Monoclinic MgCu2Ga2S5 from first principles

This crystal was built from MgCu2In2S5 (Cm; itself a constructed crystal) by replacing In by Ga.

The geometry is from HSE06 (our DFT code, 420 eV cutoff) under symmetry constraints. Values from r2SCAN (our DFT code) and the machine-learned potential PET-OMat-S follow a separate relaxation.

Computing times, on virtual CPUs of a shared AMD EPYC server
Method | k-points | One run
HSE06 (our DFT code) | 4×3×4 | 92 s on 2 CPUs
r2SCAN (our DFT code) | 6×5×6 | 2.2 min on 1 CPU
MS-PBEl (VASP) | 6×5×6 | not given
PET-OMat-S | n/a | under 1 s on 1 CPU
One run is the wall time to compute the 10-atom cell from scratch, at fixed geometry with those k-points, plus any analysis of its bands, orbitals and charges, which differs between methods. Semilocal runs correct the energies, forces and stresses of HSE06 (our DFT code) for a coarse k-mesh, and a single run's time leaves them out.

The formation energy's elemental references include the S8 molecule. The HSE06 k-mesh is coarse, which can put its gap about 0.05 eV off.

data_MgCu2Ga2S5
_symmetry_space_group_name_H-M 'Cm'
_symmetry_Int_Tables_number 8
_cell_length_a 19.808
_cell_length_b 3.787
_cell_length_c 5.453
_cell_angle_alpha 90
_cell_angle_beta 105.82
_cell_angle_gamma 90
loop_
_atom_site_label
_atom_site_fract_x
_atom_site_fract_y
_atom_site_fract_z
Mg1 0.4031 0 0.4127
S1 0.0989 0 0.365
S2 0.2952 0 0.5638
S3 0.5053 0 0.7696
S4 0.6979 0 0.9601
S5 0.8962 0 0.1316
Cu1 0.0015 0 0.0069
Cu2 0.1963 0 0.2067
Ga1 0.599 0 0.6125
Ga2 0.7949 0 0.8154

Mg has 4 S at 2.39 to 2.49 Å; Ga has 4 S at 2.25 to 2.34 Å; Cu has 4 S at 2.31 to 2.36 Å.

Property | HSE06 | r2SCAN | PET-OMat-S
Band gap (eV) | 1.70 | 0.86 | n/a
Formation energy (eV/atom) | −0.881 | −0.892 | −0.727
Volume per atom (Å³) | 19.68 | 19.37 | 19.86
Bulk modulus (GPa) | n/a | n/a | 70
Harmonic-mean electron mass (m_e) | n/a | 0.205 | n/a
Harmonic-mean hole mass (m_e) | n/a | 0.81 | n/a

In HSE06 the gap is nearly direct. Local-orbital LDA in the program GPAW disagrees on the band gap, giving 0.31 eV.

At 0 K, HSE06 finds no imaginary vibration at the zone centre.